Relaxed surfaces of Ti2CoAl3 (R-3m)

Miller indices refer to the conventional cell with roughly a = 5.1 Å, c = 11.8 Å. A slab's termination, or an adsorbate's site, needn't be the most stable one. Unless it was free, the lattice is the bulk crystal's, which may come from another functional.

A (10-11) slab (9 Al, 3 Co and 6 Ti atoms, net moment 5.6 μB), relaxed in r2SCAN with the first 6 atoms held:
18
Lattice="4.9131 0 0 -2.2679 4.3584 0 0 0 25.5487" pbc="T T F"
Ti -0.913 3.536 11.485
Al 1.511 2.065 11.996
Ti 3.935 0.593 12.506
Al 1.511 0.574 14.063
Co 0.377 2.753 14.063
Al 2.834 2.753 14.063
Al 3.9 0.615 7.636
Ti 1.552 2.04 7.691
Ti -0.912 3.535 8.453
Co 2.614 1.396 9.838
Al 0.145 1.376 9.934
Al 1.492 3.595 9.934
Ti 4.03 0.536 15.688
Al -0.695 3.404 16.096
Ti 1.577 2.024 16.706
Co -2.12 4.269 17.749
Al -0.915 2.04 18.282
Al 0.413 4.228 18.282

A (02-21) slab (30 Al, 10 Co and 20 Ti atoms, net moment 17 μB), relaxed in r2SCAN:
60
Lattice="8.4001 0 0 3.0943 9.7157 0 0 0 25.5499" pbc="T T F"
Co 8.174 0.097 8.179
Al 5.976 0.796 8.187
Al 2.132 0.64 8.295
Al 7.999 5.496 8.319
Al 4.409 7.941 8.253
Al 2.882 3.11 8.392
Ti 5.647 3.782 8.436
Al 3.499 5.532 8.366
Ti 7.165 8.259 8.46
Ti 8.367 2.566 8.873
Ti 9.987 7.643 8.906
Co 5.764 6.185 9.361
Co 4.119 1.308 9.521
Ti 8.335 0.02 10.428
Ti 9.902 4.882 10.369
Al 2.101 2.01 10.572
Al 6.212 2.025 10.566
Al 7.105 4.451 10.615
Al 3.71 6.849 10.567
Al 7.867 6.832 10.633
Al 8.578 9.334 10.603
Ti 4.206 4.012 10.883
Ti 5.805 8.864 10.878
Co 8.374 2.594 11.615
Co 9.995 7.599 11.625
Ti 4.151 1.349 12.501
Ti 5.717 6.201 12.528
Al 1.326 0.915 12.775
Al 6.29 3.337 12.764
Al 2.054 3.358 12.757
Al 2.874 5.773 12.775
Al 3.693 8.188 12.793
Al 7.857 8.209 12.786
Ti 6.902 0.481 13.049
Ti 8.43 5.345 13.022
Co 4.153 3.947 13.925
Co 5.774 8.952 13.935
Ti 8.343 2.682 14.672
Ti 9.941 7.534 14.667
Al 5.569 2.212 14.946
Al 6.28 4.714 14.917
Al 7.042 7.095 14.935
Al 2.037 4.697 14.983
Al 3.646 9.536 14.978
Al 7.936 9.521 14.984
Ti 2.718 1.811 15.122
Ti 4.245 6.665 15.18
Co 6.934 0.522 16.029
Co 8.383 5.361 16.189
Ti 4.16 3.903 16.644
Ti 5.78 8.98 16.677
Ti 6.983 3.287 17.09
Ti 8.5 7.765 17.114
Al 2.248 6.014 17.184
Al 6.149 6.05 17.231
Al 2.865 8.437 17.158
Al 0.521 1.191 17.255
Al 1.339 3.605 17.297
Al 5.077 1.034 17.363
Co 2.879 1.734 17.37

A (11-23) slab (30 Al, 10 Co and 20 Ti atoms, net moment 19 μB), relaxed in r2SCAN:
60
Lattice="4.9131 0 0 0.3773 16.85 0 0 0 25.3962" pbc="T T F"
Al 3.616 2.024 7.432
Al 0.468 3.701 8.176
Al 1.662 8.304 8.295
Al 2.902 12.008 8.3
Al 4.265 16.485 8.258
Ti 4.137 6.657 8.427
Ti 1.807 14.843 8.461
Co 2.999 3.859 8.746
Co 0.525 11.987 8.667
Ti 1.475 1.022 8.835
Ti 4.162 9.528 8.916
Al 1.638 5.745 9.345
Al 4.223 14.063 9.413
Ti 3.998 1.895 10.287
Co 2.909 15.984 10.333
Co 0.278 7.546 10.374
Ti 1.689 10.302 10.385
Al 1.496 3.379 10.521
Al 2.715 7.663 10.615
Al 4.082 11.791 10.635
Al 0.439 16.037 10.6
Ti 4.049 4.947 10.747
Ti 1.709 13.316 10.787
Al 1.525 1.048 11.639
Al 4.175 9.47 11.709
Ti 1.649 5.615 12.38
Ti 4.299 14.048 12.418
Co 0.386 2.998 12.631
Al 2.843 2.967 12.653
Al 4.156 7.179 12.698
Al 0.556 11.391 12.743
Al 1.889 15.604 12.698
Co 3.014 11.36 12.765
Ti 4.014 0.311 12.979
Ti 1.75 8.743 13.016
Al 4.138 4.888 13.687
Al 1.875 13.31 13.757
Ti 1.691 1.043 14.609
Ti 4.264 9.412 14.65
Al 4.231 2.567 14.761
Al 0.685 6.696 14.781
Al 3.338 15.171 14.796
Al 1.904 10.98 14.875
Ti 1.711 4.056 15.011
Co 3.122 6.812 15.022
Ti 4.315 12.463 15.109
Co 0.869 15.224 15.063
Al 4.09 0.296 15.983
Al 1.762 8.614 16.052
Ti 4.151 4.83 16.48
Ti 1.925 13.337 16.561
Co 2.875 2.371 16.729
Co 0.401 10.499 16.65
Ti 1.97 16.365 16.936
Ti 4.176 7.701 16.969
Al 0.498 2.35 17.097
Al 1.738 6.054 17.102
Al 4.425 14.723 17.138
Al 2.931 10.658 17.221
Al 4.697 12.334 17.965

A (11-20) slab (30 Al, 10 Co and 20 Ti atoms, net moment 15.8 μB), relaxed in r2SCAN:
60
Lattice="8.4001 0 0 3.0943 8.2706 0 0 0 27.4457" pbc="T T F"
Al 6.406 0.116 7.406
Al 5.088 8.155 7.406
Al 2.816 2.112 8.51
Al 8.679 6.159 8.51
Co 4.2 0 8.642
Ti 8.404 1.457 8.814
Ti 3.09 6.814 8.814
Ti 5.645 2.329 8.856
Ti 5.85 5.941 8.856
Co 1.547 4.135 9.22
Al 7.677 4.074 9.691
Al 3.817 4.197 9.691
Al 2.117 0.092 9.973
Al 9.377 8.179 9.973
Co 5.747 4.135 11.144
Co 0 0 11.246
Ti 4.259 1.554 11.168
Al 7.057 2.049 11.232
Ti 1.489 2.605 11.19
Ti 10.006 5.666 11.19
Al 4.437 6.221 11.232
Ti 7.236 6.717 11.168
Al 3.682 4.109 12.389
Al 7.812 4.162 12.389
Al 6.265 0.019 12.514
Al 5.23 8.251 12.514
Co 1.547 4.135 13.582
Ti 8.459 1.553 13.703
Al 2.874 2.068 13.723
Ti 5.689 2.582 13.742
Ti 5.806 5.688 13.742
Al 8.621 6.203 13.723
Ti 3.036 6.718 13.703
Co 4.2 0 13.863
Al 7.882 4.116 14.932
Al 3.612 4.154 14.932
Al 2.065 0.027 15.057
Al 9.429 8.244 15.057
Al 7.09 2.086 16.214
Co 5.747 4.135 16.2
Al 4.405 6.185 16.214
Co 0 0 16.302
Ti 4.258 1.531 16.256
Ti 1.488 2.581 16.278
Ti 10.006 5.689 16.278
Ti 7.236 6.74 16.256
Al 3.63 4.043 17.472
Al 7.864 4.227 17.472
Al 6.47 0.061 17.755
Al 5.024 8.209 17.755
Co 4.2 0 18.226
Ti 8.502 1.806 18.589
Ti 5.743 2.678 18.632
Ti 5.752 5.592 18.632
Ti 2.992 6.465 18.589
Co 1.547 4.135 18.804
Al 2.931 2.023 18.936
Al 8.563 6.247 18.936
Al 7.741 4.02 20.04
Al 3.753 4.251 20.04

A (12-32) slab (42 Al, 14 Co and 28 Ti atoms, net moment 27.2 μB), relaxed in r2SCAN:
84
Lattice="8.7249 0 0 2.3417 12.6404 0 0 0 25.9407" pbc="T T F"
Al 9.714 6.424 7.477
Al 0.905 2.408 7.93
Al 8.861 11.678 7.915
Al 3.389 5.48 8.044
Co 8.405 0.462 8.091
Ti 6.51 1.933 8.05
Ti 3.209 8.284 8.128
Al 6.338 8.363 8.146
Ti 9.055 8.88 8.739
Ti 3.565 2.781 8.832
Al 5.649 4.59 8.813
Al 2.403 10.841 8.833
Co 1.42 4.456 8.966
Co 7.108 10.644 9.085
Ti 2.087 0.178 9.5
Al 4.936 0.319 9.605
Al 7.954 3.672 9.638
Ti 7.826 6.441 9.592
Al 4.783 9.971 9.656
Al 1.911 6.624 9.837
Ti 7.979 0.764 10.241
Ti 4.798 7.059 10.156
Co 5.831 2.528 10.37
Co 2.605 8.91 10.389
Al 1.362 2.664 10.564
Al 6.886 8.857 10.626
Ti 8.948 10.849 10.936
Ti 3.516 4.537 10.967
Al 6.353 4.793 11.31
Al 3.628 1.681 11.375
Al 9.202 8.042 11.426
Al 3.176 11.081 11.353
Ti 9.273 5.163 11.789
Ti 6.08 11.46 11.773
Co 1.455 0.728 12.067
Al 5.834 0.741 12.148
Co 7.051 7.03 12.172
Al 2.688 7.129 12.19
Ti 7.968 2.667 12.529
Ti 4.797 8.989 12.577
Al 2.117 2.974 12.952
Al 4.895 6.144 12.97
Al 7.672 9.314 12.989
Al 10.428 12.465 12.97
Ti 4.992 3.3 13.363
Ti 1.821 9.622 13.411
Al 7.102 5.16 13.75
Co 2.738 5.258 13.769
Al 3.955 11.548 13.792
Co 8.334 11.561 13.874
Ti 3.71 0.829 14.168
Ti 9.241 7.126 14.152
Al 9.312 4.247 14.514
Al 6.613 1.208 14.588
Al 3.436 7.495 14.63
Al 6.162 10.608 14.565
Ti 0.841 1.44 15.005
Ti 6.273 7.751 14.974
Al 2.904 3.432 15.314
Al 8.428 9.625 15.377
Co 7.184 3.379 15.552
Co 3.958 9.761 15.571
Ti 10.535 11.525 15.7
Ti 4.991 5.23 15.785
Al 7.878 5.665 16.104
Al 5.007 2.318 16.285
Ti 1.963 5.848 16.349
Al 1.836 8.617 16.303
Al 4.853 11.97 16.336
Ti 7.703 12.111 16.441
Co 2.681 1.645 16.855
Co 8.369 7.833 16.975
Al 7.387 1.447 17.108
Al 4.141 7.699 17.128
Ti 6.224 9.508 17.109
Ti 0.734 3.409 17.202
Al 3.452 3.926 17.795
Ti 6.581 4.005 17.812
Co 10.109 11.827 17.85
Al 6.4 6.808 17.896
Ti 3.279 10.356 17.891
Al 0.929 0.611 18.026
Al 8.885 9.881 18.011
Al 8.8 5.865 18.464
